Relaxed structures: amorphous SiO2/HfO2 with an oxide layer of 75% Na and 25% B

Each slab has the added oxide between SiO2 below and HfO2 above. Learned potentials melted, quenched and relaxed it. DFT then relaxed only its middle, for up to 12 steps.

A slab (B2Hf24Na6O102Si24), relaxed in r2SCAN:
158
Lattice="10.5 0 0 0 10.5 0 0 0 29" pbc="T T F"
O 7.506 3.908 5.496
O 5.923 6.235 5.686
O 10.264 2.8 5.773
Si 8.931 3.667 6.282
O 4.933 3.802 6.329
Si 6.281 4.722 6.257
O 3.517 6.931 6.315
O 5.306 8.948 6.328
O 1.143 0.468 6.404
O 2.437 2.69 6.41
O 4.754 1.205 6.621
O 9.44 5.187 6.592
Si 5.055 7.336 6.551
Si 0.943 2.064 6.689
O 1.452 8.335 6.81
Si 3.985 2.627 6.958
O 1.377 5.684 7.135
Si 2.263 7.018 7.318
Si 4.836 10.209 7.286
Si 1.723 9.815 7.388
O 8.547 2.899 7.665
O 6.855 5.044 7.746
O 3.308 9.922 7.713
Si 10.419 5.594 7.813
O 5.298 7.05 8.139
Na 8.047 9.764 8.119
O 0.447 2.175 8.258
O 3.798 2.827 8.563
O 10.167 6.987 8.59
O 5.816 10.239 8.592
Si 6.586 6.3 8.731
Si 9.658 3 8.843
O 7.691 7.498 8.796
O 1.031 9.946 8.81
O 2.628 7.058 8.898
O 10.247 4.505 8.995
Si 9.062 7.423 9.659
O 9.321 8.975 9.865
O 7.756 0.573 10.049
Si 6.162 0.24 10.128
Si 3.958 2.498 10.168
O 6.558 5.679 10.212
Si 0.274 9.633 10.211
O 5.261 1.534 10.315
O 9.195 2.624 10.279
Si 2.562 7.721 10.431
O 3.591 8.954 10.651
O 1.104 8.403 10.825
O 2.683 1.858 10.928
O 4.362 3.894 10.878
O 8.973 6.403 10.886
O 10.231 0.376 11.091
Si 8.851 1.269 11.09
O 5.99 9.507 11.128
Si 7.549 5.775 11.518
O 2.722 6.507 11.472
Na 10.479 4.671 11.686
Si 4.592 9.27 11.969
O 8.012 4.345 12.086
O 8.043 1.705 12.381
O 0.625 2.793 12.423
Si 2.046 2.162 12.499
Si 4.486 3.936 12.507
O 6.98 6.834 12.505
O 4.454 0.162 12.77
O 4.339 7.963 12.848
O 5.85 3.189 12.946
Si 3.386 6.656 13.017
Si 7.471 3.099 13.059
O 3.181 3.216 13.104
O 4.476 5.42 13.12
O 2.192 0.876 13.525
B 6.983 7.289 13.844
O 6.678 8.577 13.986
Si 3.662 0.509 14.232
O 2.314 6.667 14.159
O 8.003 3.228 14.522
O 7.296 6.381 14.806
O 3.914 9.62 15.007
O 4.096 1.653 15.27
O 6.845 0.764 15.352
Na 1.3 5.192 15.495
Na 4.345 3.979 15.624
Hf 5.954 9.507 15.62
Na 2.151 8.481 15.777
Hf 7.569 2.348 16.291
O 5.311 7.559 16.494
O 7.737 8.63 16.451
Na 0.812 1.749 16.668
Hf 7.174 6.434 16.79
O 8.111 4.468 16.877
O 9.135 1.406 17.044
O 2.59 3.076 16.987
O 2.413 0.242 17.322
O 5.809 2.671 17.272
O 2.501 5.716 17.299
O 5.38 10.389 17.425
Hf 3.989 1.582 17.464
O 5.594 5.273 17.515
O 9.094 6.593 17.716
B 7.946 8.793 17.78
Hf 4.099 6.673 17.915
O 1.185 8.261 18.278
O 9.058 9.363 18.336
O 0.314 3.377 18.52
Hf 2.267 4.147 18.644
Hf 9.129 4.54 18.648
O 7.005 8.157 18.599
O 7.893 2.87 18.93
O 3.891 8.41 18.913
Hf 9.067 1.058 18.972
O 3.999 3.02 19.022
Hf 5.914 3.865 19.016
Hf 2.204 9.805 19.002
Hf 10.041 7.623 19.068
Hf 5.599 9.555 19.18
O 7.279 0.308 19.528
O 0.459 0.351 19.495
O 3.964 0.397 19.496
O 7.377 5.34 19.502
O 3.934 5.472 19.502
O 0.281 5.773 19.492
O 2.177 1.923 21.128
O 5.678 1.927 21.128
O 9.178 1.922 21.129
O 2.176 7.171 21.111
O 5.673 7.175 21.111
O 9.18 7.171 21.115
O 2.177 4.641 21.312
O 5.679 4.646 21.314
O 9.181 4.641 21.31
O 2.176 9.896 21.319
O 5.678 9.9 21.322
O 9.176 9.896 21.319
Hf 0.427 0.51 21.61
Hf 3.927 0.51 21.61
Hf 7.428 0.511 21.612
Hf 0.429 5.758 21.593
Hf 3.927 5.757 21.593
Hf 7.431 5.758 21.591
Hf 2.178 3.173 22.71
Hf 5.679 3.175 22.709
Hf 9.18 3.175 22.709
Hf 2.176 8.417 22.701
Hf 5.676 8.418 22.701
Hf 9.177 8.419 22.702
O 0.43 1.876 23.086
O 3.928 1.876 23.085
O 7.428 1.878 23.087
O 0.427 4.32 23.128
O 3.926 4.319 23.126
O 7.431 4.32 23.124
O 0.43 7.122 23.07
O 3.925 7.12 23.069
O 7.425 7.123 23.064
O 0.425 9.563 23.132
O 3.925 9.562 23.13
O 7.428 9.563 23.134

A slab (B2Hf24Na6O102Si24), relaxed in r2SCAN:
158
Lattice="10.5 0 0 0 10.5 0 0 0 28" pbc="T T F"
O 0.204 5.249 5.118
O 2.096 7.242 5.251
O 9.776 2.42 5.373
O 7.091 1.838 5.519
O 10 7.893 5.474
O 7.37 8.236 5.456
O 4.869 7.239 5.587
O 8.949 10.359 5.582
Si 0.604 6.722 5.739
Si 8.625 1.405 6.005
Si 10.411 3.842 5.955
O 4.255 3.054 6.123
Si 3.409 7.758 6.096
Si 8.78 8.806 6.055
O 3.461 9.398 6.121
Si 6.324 7.329 6.309
Si 5.748 2.313 6.406
O 1.421 3.504 6.538
O 7.015 5.874 6.498
O 5.224 0.851 6.927
O 9.135 4.276 6.868
Si 2.862 2.906 7.045
O 2.651 1.291 7.114
Si 3.783 0.12 7.152
O 6.499 3.457 7.278
Si 7.624 4.631 7.322
O 0.657 6.54 7.356
O 8.755 1.414 7.648
O 3.221 7.095 7.574
O 8.639 8.682 7.704
O 6.136 8.044 7.773
Si 1.826 6.92 8.398
O 3.176 3.6 8.503
O 3.758 9.966 8.613
Si 7.291 8.768 8.663
O 7.843 4.937 8.886
O 7.026 10.352 8.91
Si 8.121 1.04 9.074
O 1.758 8.313 9.271
O 1.995 5.753 9.493
O 7.392 2.364 9.557
Si 2.541 9.704 9.688
Si 2.926 4.471 9.801
O 1.36 0.322 9.891
Si 7.882 3.803 10.15
O 7.646 8.112 10.076
O 9.245 0.677 10.176
O 4.453 4.586 10.324
Si 0.111 0.297 10.966
O 9.209 3.873 10.958
O 4.659 1.792 11.091
O 2.18 3.852 11.098
O 3.368 9.817 11.085
O 6.584 3.872 11.227
Si 5.065 3.372 11.287
Na 0.092 5.493 11.388
O 10.356 9.307 11.51
Na 6.408 6.175 11.615
Hf 8.422 8.583 11.941
Si 3.982 0.543 11.982
O 0.342 1.344 12.238
O 6.477 8.249 12.528
Si 2.76 4.227 12.604
O 9.093 6.868 12.57
O 4.322 3.718 12.72
O 2.795 5.823 12.778
O 2.802 1.123 12.926
O 5.056 10.371 12.944
Na 8.824 3.032 13.185
Si 1.414 1.803 13.418
O 7.572 4.887 13.423
O 1.69 3.429 13.489
Si 5.463 8.918 13.597
O 8.627 9.687 13.58
O 4.162 7.912 13.737
Na 0.584 8.928 13.686
Si 8.532 6.019 13.94
Si 3.156 6.703 14.169
Na 5.695 4.384 14.423
O 9.893 5.604 14.725
O 1.73 7.216 14.654
O 7.744 7.115 14.834
O 0.933 1.5 14.907
O 6.108 9.271 15.029
O 3.832 5.649 15.206
Hf 8.137 8.993 15.367
O 5.601 2.474 15.642
O 8.561 2.438 15.824
O 10.186 8.685 15.801
Hf 0.49 6.383 16.169
B 8.984 1.346 16.445
O 3.364 2.985 16.352
O 7.543 4.852 16.395
B 4.554 2.295 16.499
O 8.167 0.248 16.706
O 1.426 4.601 16.669
Hf 1.423 2.461 16.818
O 2.284 0.51 16.972
Hf 6.946 3.132 17.024
Hf 3.489 5.084 17.209
Hf 6.483 6.291 17.201
O 1.891 7.849 17.165
O 7.539 8.035 17.18
Hf 0.862 9.553 17.208
Na 5.946 9.985 17.208
O 10.139 1.302 17.271
O 4.553 6.917 17.401
O 4.803 1.572 17.638
O 5.341 4.416 17.57
O 9.9 6.622 17.794
O 9.87 9.416 18.524
O 4.375 9.492 18.591
O 7.595 2.249 18.738
Hf 3.248 7.841 18.691
Hf 3.338 0.652 18.751
O 1.902 2.309 18.795
Hf 8.674 7.745 18.811
Hf 8.716 0.551 18.915
O 2.676 5.896 18.886
O 7.193 6.221 19.006
O 1.891 9.55 19.078
O 7.412 9.595 19.145
O 0.071 0.745 20.64
O 5.32 0.744 20.641
O 0.071 4.244 20.637
O 5.32 4.244 20.643
O 0.07 7.75 20.639
O 5.32 7.743 20.639
O 2.599 0.748 20.834
O 7.849 0.742 20.84
O 2.599 4.247 20.836
O 7.847 4.241 20.836
O 2.598 7.75 20.832
O 7.848 7.745 20.838
Hf 1.485 2.498 21.123
Hf 6.733 2.491 21.126
Hf 1.484 5.999 21.12
Hf 6.734 5.993 21.125
Hf 1.481 9.499 21.121
Hf 6.734 9.494 21.126
Hf 4.068 0.745 22.226
Hf 9.322 0.743 22.228
Hf 4.07 4.246 22.227
Hf 9.321 4.243 22.223
Hf 4.068 7.747 22.223
Hf 9.321 7.746 22.226
O 0.116 2.497 22.596
O 5.365 2.494 22.6
O 0.117 5.998 22.593
O 2.924 5.999 22.647
O 5.367 5.998 22.599
O 8.176 5.993 22.648
O 0.112 9.499 22.595
O 5.359 9.494 22.593
O 2.923 2.498 22.652
O 8.174 2.494 22.653
O 2.917 9.498 22.65
O 8.169 9.494 22.659

A slab (B2Hf24Na6O102Si24), relaxed in r2SCAN:
158
Lattice="10.5 0 0 0 10.5 0 0 0 28" pbc="T T F"
O 5.003 0.852 5.248
O 7.592 0.254 5.258
O 8.409 8.034 5.263
O 2.281 0.068 5.534
O 10.147 10.115 5.484
O 7.334 5.437 5.635
O 4.732 4.597 5.697
O 6.743 2.852 5.803
Si 8.635 9.6 5.785
Si 6.46 1.243 5.918
Si 3.574 0.929 6.046
O 3.147 2.494 6.001
O 2.041 4.934 5.971
O 9.927 5.965 6.068
Si 8.407 6.592 6.093
Si 6.264 4.363 6.253
Si 3.355 4.049 6.386
Si 0.918 10.482 6.432
Si 0.693 5.272 6.839
O 0.814 1.424 7.154
O 8.428 9.501 7.394
O 3.861 0.274 7.522
O 6.341 0.931 7.51
O 0.218 3.897 7.504
O 7.872 6.981 7.585
O 0.94 9.397 7.636
O 5.873 8.886 7.701
O 6.105 4.55 7.885
O 3.555 4.084 8.012
O 1.153 6.205 8.066
Si 7.405 8.448 8.09
Si 0.314 2.493 8.245
Si 5.293 10.36 8.163
O 9.287 2.164 8.638
Si 4.897 4.13 8.925
Si 0.622 9.435 9.225
O 9.873 10.363 9.52
O 1.263 2.566 9.569
Si 1.218 6.7 9.57
O 4.88 5.555 9.697
O 0.211 7.951 9.691
O 7.407 8.608 9.727
O 5.332 10.312 9.765
Na 7.887 5.066 9.871
O 2.735 7.127 9.929
Si 9.102 1.198 9.976
O 5.219 3 10.003
O 1.885 9.934 10.088
O 7.666 0.658 10.425
O 0.632 5.539 10.528
Si 6.7 9.866 10.528
Si 3.925 6.327 10.734
O 9.987 1.758 11.24
Si 1.026 2.317 11.171
O 7.626 3.274 11.181
Si 6.078 3.089 11.455
O 3.051 5.187 11.527
O 4.891 7.317 11.53
Si 2.106 10.171 11.68
O 2.128 1.321 11.808
Si 1.466 5.168 11.892
O 1.055 3.608 12.146
O 6.37 9.626 12.112
O 5.559 1.739 12.24
O 3.36 9.382 12.22
O 5.57 4.409 12.303
O 0.794 9.74 12.565
O 1.133 6.23 13.021
Si 6.116 0.53 13.18
Na 8.795 2.425 13.181
Hf 4.708 8.334 13.241
Si 5.376 5.102 13.752
O 4.242 6.291 13.839
O 7.467 0.843 13.892
O 5.027 10.288 14.116
Si 0.713 9.973 14.182
O 6.82 5.779 14.254
Na 8.248 9.389 14.408
Na 2.567 2.442 14.512
O 10.252 0.717 14.553
O 2.219 10.456 14.723
O 4.979 3.957 14.795
Hf 1.985 6.296 14.834
O 3.322 8.317 14.845
O 0.216 8.598 14.874
O 1.907 4.487 15.023
O 6.157 7.903 15.063
B 7.025 6.797 15.17
B 3.096 9.599 15.309
O 8.075 6.784 16.095
Na 5.062 1.228 16.216
O 8.565 2.597 16.413
O 0.668 6.519 16.424
Hf 9.8 1.058 16.547
Na 10.229 4.325 16.46
O 3.304 6.297 16.586
O 8.673 9.719 16.573
O 3.652 9.791 16.562
O 3.424 2.731 16.66
Hf 4.465 4.405 16.708
Hf 4.731 7.806 16.815
Hf 10.192 8.245 16.932
O 0.765 2.205 17.017
O 5.74 6.073 17.143
O 0.71 10.025 17.13
O 5.957 3.544 17.559
O 6.422 0.921 17.916
O 6.264 8.326 18.001
Hf 7.561 2.697 18.119
Hf 7.479 6.379 18.099
Hf 2.183 2.849 18.18
Hf 1.95 6.156 18.213
Hf 2.333 9.705 18.238
Hf 7.503 9.883 18.215
O 0.951 4.528 18.358
O 8.41 4.644 18.548
O 1.035 7.992 18.46
O 8.936 0.991 18.631
O 3.489 4.597 18.62
O 8.817 7.917 18.562
O 3.607 8.057 18.567
O 3.08 0.999 18.72
O 2.325 2.781 20.292
O 7.573 2.785 20.303
O 2.322 6.285 20.297
O 7.569 6.287 20.309
O 2.32 9.777 20.292
O 7.567 9.78 20.305
O 4.853 2.781 20.494
O 10.1 2.783 20.498
O 4.852 6.281 20.49
O 10.098 6.282 20.497
O 4.849 9.778 20.499
O 10.096 9.778 20.501
Hf 3.74 1.029 20.776
Hf 8.988 1.03 20.787
Hf 3.738 4.53 20.775
Hf 8.986 4.531 20.79
Hf 3.735 8.029 20.778
Hf 8.982 8.03 20.792
Hf 1.078 2.779 21.881
Hf 6.323 2.779 21.887
Hf 1.073 6.279 21.883
Hf 6.317 6.28 21.89
Hf 1.076 9.777 21.882
Hf 6.321 9.778 21.89
O 2.371 1.027 22.246
O 2.371 4.526 22.25
O 5.176 1.031 22.309
O 7.618 1.032 22.258
O 10.431 1.03 22.31
O 5.175 4.532 22.307
O 7.617 4.527 22.265
O 10.43 4.533 22.312
O 2.371 8.032 22.256
O 5.174 8.027 22.309
O 7.618 8.034 22.27
O 10.429 8.027 22.314

A slab (B2Hf24Na6O102Si24), relaxed in r2SCAN:
158
Lattice="10.5 0 0 0 10.5 0 0 0 28" pbc="T T F"
O 1.678 7.81 5.017
O 2.26 10.498 5.25
O 1.025 2.388 5.46
O 1.518 5.007 5.515
O 9.948 6.637 5.482
O 4.038 8.484 5.669
O 7.526 5.428 5.788
Si 1.042 6.544 5.799
Si 2.509 8.99 5.775
Si 2.102 1.363 6.125
O 3.497 2.172 6.115
O 5.216 6.1 6.15
O 5.747 3.474 6.19
Si 0.705 3.779 6.235
O 9.637 4.157 6.208
O 5.687 0.768 6.275
Si 9.001 5.64 6.337
Si 6.244 4.941 6.636
Si 4.978 2.168 6.729
Si 4.938 7.596 6.678
O 6.199 8.6 6.95
O 2.074 9.091 7.328
O 1.365 6.654 7.398
Si 6.011 10.142 7.416
O 1.629 1.094 7.674
O 0.963 3.523 7.837
O 8.922 6.267 7.829
O 4.189 7.248 8.046
O 7.383 0.137 8.084
O 9.574 1.588 8.133
O 6.573 4.87 8.243
Si 1.471 7.997 8.323
O 4.911 2.234 8.373
O 4.709 10.22 8.442
Si 0.591 2.062 8.477
O 10.448 8.305 8.75
Si 8.236 1.189 8.952
O 7.458 2.603 9.073
Si 9.209 7.238 9.121
Si 4.658 1.015 9.416
Si 6.7 3.933 9.55
Si 3.986 7.537 9.612
O 2.4 7.921 9.681
O 8.026 8.007 9.773
O 0.7 1.964 10.105
O 9.863 6.142 10.247
O 3.297 1.16 10.277
O 4.169 6.092 10.417
O 4.965 8.537 10.399
O 5.803 0.591 10.524
O 8.783 1.002 10.524
O 5.446 3.476 10.499
O 7.495 4.919 10.546
Si 9.919 2.064 11.108
Si 8.977 5.117 11.114
O 9.606 3.63 11.184
Si 5.507 9.701 11.42
Na 8.638 8.649 11.763
Si 3.377 1.065 11.907
Si 4.443 6.109 11.984
Si 5.395 3.28 12.124
O 4.166 10.192 12.273
O 6.665 9.395 12.427
O 4.046 2.41 12.461
O 1.965 0.788 12.608
O 8.759 5.681 12.614
O 10.071 1.603 12.674
O 4.952 4.798 12.684
O 4.178 7.361 12.811
Na 2.446 8.723 12.809
Na 7.66 0.888 12.94
O 6.674 2.814 12.88
Si 0.642 0.702 13.522
O 0.103 9.684 13.542
Si 8.931 6.324 14.062
O 8.625 7.945 14.091
Na 6.045 8.019 14.181
O 0.006 6.398 14.499
Na 6.886 3.689 14.881
O 1.934 8.271 15.022
O 0.929 1.145 15.054
O 7.926 5.702 15.149
Hf 10.368 8.345 15.084
O 7.621 1.086 15.531
O 4.196 7.371 15.47
O 5.179 1.258 15.686
B 2.908 7.698 15.771
B 6.379 0.725 15.944
Na 1.052 5.592 16.47
O 9.98 9.88 16.772
O 3.31 4.758 16.909
O 9.724 7.413 16.872
Hf 1.184 0.655 16.983
O 9.55 4.675 17.008
O 6.274 4.889 17.049
O 6.454 7.481 16.962
O 2.588 7.284 17.077
O 2.872 9.962 17.064
O 6.396 10.357 17.099
Hf 8.11 6.143 17.187
Hf 4.65 6.303 17.167
Hf 8.493 0.797 17.386
Hf 4.312 0.846 17.495
O 2.556 2.001 17.566
O 10.219 1.856 17.734
O 7.812 2.45 18.256
O 4.812 2.47 18.537
Hf 3.009 3.755 18.517
Hf 9.742 3.647 18.583
Hf 9.922 8.556 18.624
Hf 6.393 8.725 18.568
Hf 6.332 3.76 18.678
O 4.593 7.672 18.701
Hf 2.677 8.598 18.675
O 8.105 7.588 18.857
O 1.115 4.392 18.96
O 1.077 10.127 18.952
O 8.199 10.141 18.995
O 8.083 4.923 19.097
O 4.625 4.995 19.133
O 1.032 7.556 19.08
O 4.657 10.169 19.085
O 2.86 3.733 20.747
O 6.362 3.734 20.749
O 2.861 8.984 20.736
O 6.359 8.986 20.737
O 9.862 8.989 20.735
O 9.862 3.735 20.75
O 2.86 1.01 20.931
O 6.361 1.01 20.934
O 9.861 1.014 20.932
O 2.861 6.257 20.942
O 6.362 6.258 20.94
O 9.862 6.26 20.93
Hf 1.11 5.143 21.231
Hf 4.611 5.144 21.232
Hf 8.112 5.143 21.232
Hf 1.11 10.395 21.218
Hf 4.61 10.394 21.217
Hf 8.111 10.397 21.217
Hf 2.861 2.476 22.327
Hf 6.361 2.476 22.329
Hf 9.861 2.476 22.33
Hf 2.861 7.732 22.323
Hf 6.362 7.732 22.323
Hf 9.862 7.731 22.317
O 1.111 1.327 22.749
O 4.609 1.327 22.747
O 1.112 3.769 22.703
O 4.61 3.769 22.701
O 8.11 3.769 22.705
O 1.11 9.022 22.689
O 4.609 9.023 22.69
O 8.108 9.022 22.686
O 8.111 1.327 22.751
O 1.107 6.582 22.753
O 4.612 6.582 22.755
O 8.115 6.583 22.752

A slab (B2Hf24Na6O102Si24), relaxed in r2SCAN:
158
Lattice="10.5 0 0 0 10.5 0 0 0 28" pbc="T T F"
O 0.426 2.668 5.019
O 3.056 2.138 5.141
O 5.72 2.302 5.084
O 8.345 2.953 5.171
O 6.562 4.777 5.649
Si 6.883 3.196 5.779
Si 4.426 1.811 5.932
Si 9.728 3.36 5.879
Si 1.737 2.535 5.974
O 10.031 4.957 6.004
O 4.343 6.039 5.974
O 3.531 8.483 6.052
O 1.696 6.511 6.153
O 4.562 0.267 6.308
Si 3.181 6.99 6.554
O 1.871 3.975 6.743
Si 5.746 5.693 6.698
Si 0.891 5.282 6.844
O 1.403 1.349 7.051
O 6.633 6.939 7.186
Si 4.098 9.515 7.175
O 4.299 2.592 7.355
O 6.863 2.815 7.374
O 9.836 2.84 7.434
O 9.449 0.381 7.908
Si 0.095 1.511 8.006
O 5.412 4.876 8.06
O 5.341 8.984 8.064
Si 5.512 3.273 8.174
O 3.284 7.019 8.188
O 7.892 8.933 8.236
O 2.936 9.624 8.326
O 0.522 5.616 8.383
Si 6.588 8.017 8.39
Si 8.678 10.083 9.12
Si 2.738 8.208 9.212
O 0.661 1.832 9.488
Na 8.258 4.603 9.647
O 5.402 3.008 9.709
O 1.327 7.64 9.708
O 6.474 7.225 9.798
Si 0.691 5.977 9.91
O 7.93 0.731 10.057
Na 4.5 5.179 10.204
O 9.557 9.282 10.224
O 10.365 4.279 10.347
O 9.726 6.57 10.402
O 2.123 5.407 10.548
O 3.732 8.411 10.481
Si 0.337 2.822 10.754
Na 4.101 2.09 11.134
Si 9.536 7.969 11.179
O 7.547 3.055 11.435
Si 6.726 6.949 11.406
Si 8.219 1.564 11.462
O 6.88 5.321 11.479
O 9.801 1.909 11.615
O 1.656 3.064 11.723
O 8.038 7.787 11.826
Si 2.18 4.639 12.005
Si 4.05 8.341 12.066
B 6.887 4.057 12.173
O 5.414 7.456 12.195
O 0.208 8.063 12.278
O 3.703 4.503 12.413
O 7.798 0.68 12.742
O 4.266 9.834 12.656
O 2.813 7.657 12.823
O 1.184 5.594 12.887
Si 1.3 7.207 13.156
O 4.384 1.842 13.314
O 6.38 3.867 13.372
Na 1.783 1.627 13.572
Si 4.603 0.37 13.896
Si 7.726 10.484 14.225
Hf 4.432 3.822 14.345
O 8.511 9.091 14.341
O 6.082 10.411 14.52
O 0.892 7.565 14.647
O 0.168 2.412 14.831
Na 8.489 3.129 14.818
O 2.414 3.762 14.905
O 3.743 0.238 15.238
O 4.894 5.54 15.246
O 8.249 0.913 15.433
Hf 9.669 7.884 15.494
O 8.57 6.268 15.659
Si 1.136 3.23 15.772
O 4.972 3.097 16.133
O 0.088 4.116 16.819
Hf 5.111 10.355 16.794
Na 1.989 0.01 16.936
O 3.886 8.821 16.932
O 10.053 9.404 16.884
Hf 5.289 4.907 17.012
O 6.951 9.137 17.027
O 1.729 2.369 17.073
O 7.297 4.297 17.184
O 0.051 6.913 17.197
Hf 8.394 0.127 17.307
Hf 9.102 5.423 17.386
O 3.334 4.579 17.66
O 6.661 1.16 17.758
O 4.007 0.9 17.985
O 9.119 1.683 18.297
O 5.365 6.695 18.283
B 2.416 5.221 18.415
Hf 3.324 2.561 18.591
Hf 7.21 2.869 18.65
O 2.298 6.529 18.577
Hf 10.421 8.256 18.634
Hf 0.268 2.755 18.664
O 8.561 6.87 18.712
Hf 6.867 7.983 18.697
Hf 3.584 8.06 18.664
O 5.347 3.633 19.01
O 1.747 9.108 19.012
O 8.95 4.087 19.133
O 8.725 9.435 19.113
O 1.649 4.321 19.16
O 5.292 9.245 19.18
O 1.721 1.645 19.376
O 0.034 2.917 20.797
O 3.536 2.917 20.793
O 7.043 2.915 20.797
O 0.033 8.168 20.786
O 3.535 8.169 20.787
O 7.039 8.164 20.789
O 0.033 0.195 20.98
O 3.537 0.195 20.983
O 7.037 0.192 20.978
O 0.032 5.442 20.989
O 3.533 5.441 20.99
O 7.036 5.441 20.989
Hf 1.781 4.328 21.279
Hf 5.284 4.329 21.281
Hf 8.784 4.324 21.284
Hf 1.783 9.581 21.267
Hf 5.285 9.578 21.27
Hf 8.785 9.575 21.267
Hf 0.033 1.66 22.376
Hf 3.536 1.664 22.375
Hf 7.037 1.657 22.376
Hf 0.032 6.916 22.372
Hf 3.532 6.917 22.373
Hf 7.035 6.914 22.375
O 1.781 8.208 22.739
O 5.28 8.21 22.745
O 8.784 8.207 22.745
O 1.784 0.513 22.795
O 5.289 0.513 22.799
O 8.783 0.508 22.797
O 1.786 2.955 22.75
O 5.284 2.955 22.75
O 8.785 2.952 22.758
O 1.781 5.767 22.803
O 5.284 5.769 22.802
O 8.782 5.765 22.806

A slab (B2Hf24Na6O102Si24), relaxed in r2SCAN:
158
Lattice="10.5 0 0 0 10.5 0 0 0 28" pbc="T T F"
O 8.34 2.939 5.087
O 9.342 5.638 5.327
O 2.795 9.296 5.517
O 4.373 0.968 5.675
O 0.444 3.66 5.685
O 0.24 7.899 5.651
Si 9.357 4.074 5.773
O 2.63 5.498 5.792
O 7.881 7.636 6.048
O 5.598 9.187 6.097
O 5.832 3.13 6.216
Si 9.432 7.019 6.194
Si 4.148 9.952 6.223
O 2.979 3.093 6.292
Si 1.805 4.212 6.417
O 5.072 6.774 6.385
Si 1.552 8.604 6.39
Si 4.413 2.364 6.524
Si 7.42 2.819 6.495
Si 6.339 7.835 6.662
Si 3.541 6.37 6.84
O 8.438 3.956 7.171
O 2.469 7.542 7.255
O 0.802 9.751 7.254
O 7.462 1.465 7.429
O 9.897 6.681 7.734
O 3.784 10.035 7.815
O 1.189 4.68 7.874
O 4.423 2.023 8.112
O 3.766 5.393 8.115
O 6.7 7.83 8.239
Si 0.62 0.262 8.493
O 9.77 1.144 8.479
O 1.883 1.278 8.493
Si 3.447 0.871 8.677
Si 0.252 5.694 8.735
Si 8.202 1.289 8.883
O 7.84 2.664 9.612
O 9.697 4.92 9.725
Si 4.198 5.59 9.678
O 5.778 5.921 9.744
O 1.039 6.62 9.769
Si 6.613 7.3 9.778
O 0.722 9.873 9.828
O 7.98 0.084 9.966
O 3.73 0.507 10.194
O 3.46 6.873 10.329
O 8.049 6.884 10.4
O 3.987 4.205 10.499
O 5.903 8.355 10.813
Si 8.816 5.542 10.939
Si 1.987 6.792 11.082
Si 7.455 2.887 11.157
O 5.892 2.57 11.348
Si 0.826 9.681 11.407
O 7.757 4.424 11.496
Si 8.38 0.193 11.568
O 1.491 8.258 11.723
Si 3.421 0.646 11.751
Si 4.541 3.377 11.777
O 8.364 1.779 11.971
O 9.829 10.037 11.983
O 1.873 0.237 12.133
O 3.476 2.192 12.198
O 9.65 5.925 12.246
Si 5.825 9.137 12.232
O 2.116 5.795 12.263
O 7.224 9.955 12.379
O 4.534 10.181 12.421
O 4.804 4.166 13.131
O 5.659 8.355 13.616
Na 5.973 6.065 13.68
Si 9.63 5.821 13.887
Na 1.71 4.629 13.97
Na 2.319 7.441 13.99
O 9.954 4.203 14.29
Na 1.304 1.32 14.39
O 8.144 6.148 14.464
O 0.269 6.735 14.475
O 5.663 1.291 14.681
Hf 4.773 3.162 14.973
Hf 5.293 9.914 15.09
Na 9.278 8.233 15.227
O 3.203 1.754 15.403
O 6.469 4.062 15.441
O 3.327 4.603 15.437
O 3.455 8.924 15.423
B 9.899 3.595 15.527
O 7.223 9.685 15.693
O 0.247 2.623 15.932
Na 7.588 1.87 15.969
Hf 7.526 5.539 16.378
O 9.01 3.931 16.547
O 6.107 6.914 16.693
O 9.263 9.97 16.845
B 7.915 9.619 16.873
O 9.002 6.777 17.015
O 4.733 10.352 17.099
O 4.631 3.149 17.152
Hf 3.25 1.515 17.331
Hf 2.959 4.756 17.325
Hf 3.079 8.712 17.331
O 1.044 5.24 17.484
O 3.567 6.723 17.457
O 1.942 0.024 17.663
O 1.181 8.18 17.752
O 2.014 2.955 17.973
Hf 0.006 3.333 18.049
O 7.258 9.28 18.014
O 6.85 1.622 18.277
O 6.736 4.962 18.29
Hf 10.329 6.694 18.362
Hf 0.054 10.06 18.386
Hf 5.345 6.632 18.455
O 9.979 1.498 18.838
Hf 5.843 3.248 18.799
Hf 5.908 10.426 18.827
O 4.287 4.894 19.032
O 4.563 8.56 18.971
O 4.413 1.484 19.114
O 9.612 4.87 19.065
O 9.594 8.493 19.13
O 2.564 3.233 20.663
O 7.816 3.232 20.653
O 2.565 6.732 20.664
O 7.816 6.732 20.653
O 2.564 10.234 20.663
O 7.815 10.234 20.653
O 5.09 3.228 20.858
O 10.343 3.23 20.853
O 5.09 6.727 20.856
O 10.344 6.73 20.851
O 5.09 10.228 20.858
O 10.342 10.228 20.854
Hf 3.977 1.479 21.15
Hf 9.229 1.479 21.138
Hf 3.977 4.978 21.149
Hf 9.229 4.979 21.137
Hf 3.978 8.478 21.148
Hf 9.23 8.478 21.137
Hf 1.312 3.228 22.246
Hf 6.566 3.227 22.24
Hf 1.311 6.728 22.245
Hf 6.566 6.727 22.239
Hf 1.312 10.227 22.246
Hf 6.566 10.227 22.24
O 2.606 1.482 22.622
O 7.859 1.481 22.61
O 2.606 4.979 22.621
O 7.859 4.98 22.608
O 2.607 8.481 22.619
O 7.858 8.48 22.607
O 0.166 1.478 22.666
O 5.419 1.477 22.671
O 0.165 4.979 22.667
O 5.419 4.978 22.671
O 0.165 8.477 22.668
O 5.419 8.477 22.671
